Relaxed structures: Im-3m Ra(110) on Pm-3m MgPd(110)

3 cells of Ra(110) on 4 of MgPd(110), with [1-1-1] along [1-10]; the film is strained by −1.3% and −1.3% in the plane and +0.2% along its normal. The learned potential PET-MAD placed the film on the substrate, for up to three pairs of terminations. DFT then relaxed up to 6 Å on each side of the interface, with the rest of the substrate held and the rest of the film rigid, and the same atoms of each slab alone.

The interface (Mg24Pd24Ra12), relaxed in r2SCAN+rVV10:
60
Lattice="0 4.4437 0 -12.5688 0 0 0 0 38.4" pbc="T T F"
Mg -9.427 2.223 6.509
Mg -6.285 2.223 6.509
Mg -3.143 2.223 6.509
Mg -0.001 2.223 6.509
Pd -10.997 0.001 6.738
Pd -7.855 0.001 6.738
Pd -4.713 0.001 6.738
Pd -1.571 0.001 6.738
Pd -10.998 2.221 8.799
Pd -7.855 2.221 8.799
Pd -4.713 2.221 8.799
Pd -1.571 2.221 8.799
Mg -9.427 4.442 8.835
Mg -6.284 4.442 8.835
Mg -3.142 4.442 8.835
Mg 0 4.442 8.835
Pd -10.998 0 11.018
Pd -7.855 0 11.018
Pd -4.713 0 11.018
Pd -1.571 0 11.018
Mg -9.427 2.222 11.018
Mg -6.284 2.222 11.018
Mg -3.142 2.222 11.018
Mg 0 2.222 11.018
Pd -10.992 2.201 13.232
Pd -7.858 2.207 13.234
Pd -4.717 2.212 13.232
Pd -1.568 2.209 13.231
Mg -12.554 4.428 13.228
Mg -9.421 4.426 13.246
Mg -6.297 4.43 13.237
Mg -3.147 4.43 13.22
Mg -6.281 2.187 15.449
Pd -4.719 4.41 15.425
Pd -1.568 4.41 15.401
Mg -9.429 2.188 15.452
Mg -3.137 2.184 15.456
Mg -0.001 2.191 15.454
Pd -10.99 4.405 15.459
Pd -7.856 4.407 15.484
Pd -10.993 2.191 17.627
Pd -7.851 2.17 17.602
Mg -3.131 4.36 17.595
Mg -0.032 4.426 17.649
Pd -4.723 2.151 17.654
Pd -1.562 2.175 17.698
Mg -6.249 4.378 17.741
Mg -9.436 4.408 17.802
Ra -3.354 1.89 20.543
Ra -11.745 2.594 20.636
Ra -7.545 2.154 20.669
Ra -9.613 0.378 24.412
Ra -5.334 3.777 24.404
Ra -1.205 1.96 24.523
Ra -3.274 0.533 28.134
Ra -7.464 2.014 28.134
Ra -11.653 3.495 28.134
Ra -9.521 0.524 31.994
Ra -1.142 2.006 31.994
Ra -5.332 3.487 31.994

The strained slab of Im-3m Ra(110) alone (Ra12), relaxed in r2SCAN+rVV10:
12
Lattice="0 4.4437 0 -12.5688 0 0 0 0 25.6" pbc="T T F"
Ra -11.655 3.357 7.33
Ra -3.321 0.242 7.394
Ra -7.474 1.922 7.371
Ra -9.509 0.261 10.995
Ra -1.141 1.737 10.974
Ra -5.336 3.232 11.031
Ra -3.239 0.263 14.709
Ra -7.429 1.744 14.709
Ra -11.619 3.225 14.709
Ra -9.486 0.255 18.569
Ra -1.107 1.736 18.569
Ra -5.297 3.217 18.569
